Relaxed crystal structures

Cu2HgSnTeS3 (Cm), relaxed in r2SCAN:
{"group": "Cm", "cell": {"a": 8.133, "b": 8.127, "c": 6.918, "beta": 125.11}, "sites": [["Cu", "4b", 0, 0.2234, 0], ["Hg", "2a", 0.4889, 0, 0.4655], ["Sn", "2a", 0.9668, 0, 0.4674], ["Te", "2a", 0.3774, 0, 0.7744], ["S", "2a", 0.8794, 0, 0.7538], ["S", "4b", 0.3453, 0.2612, 0.1969]]}
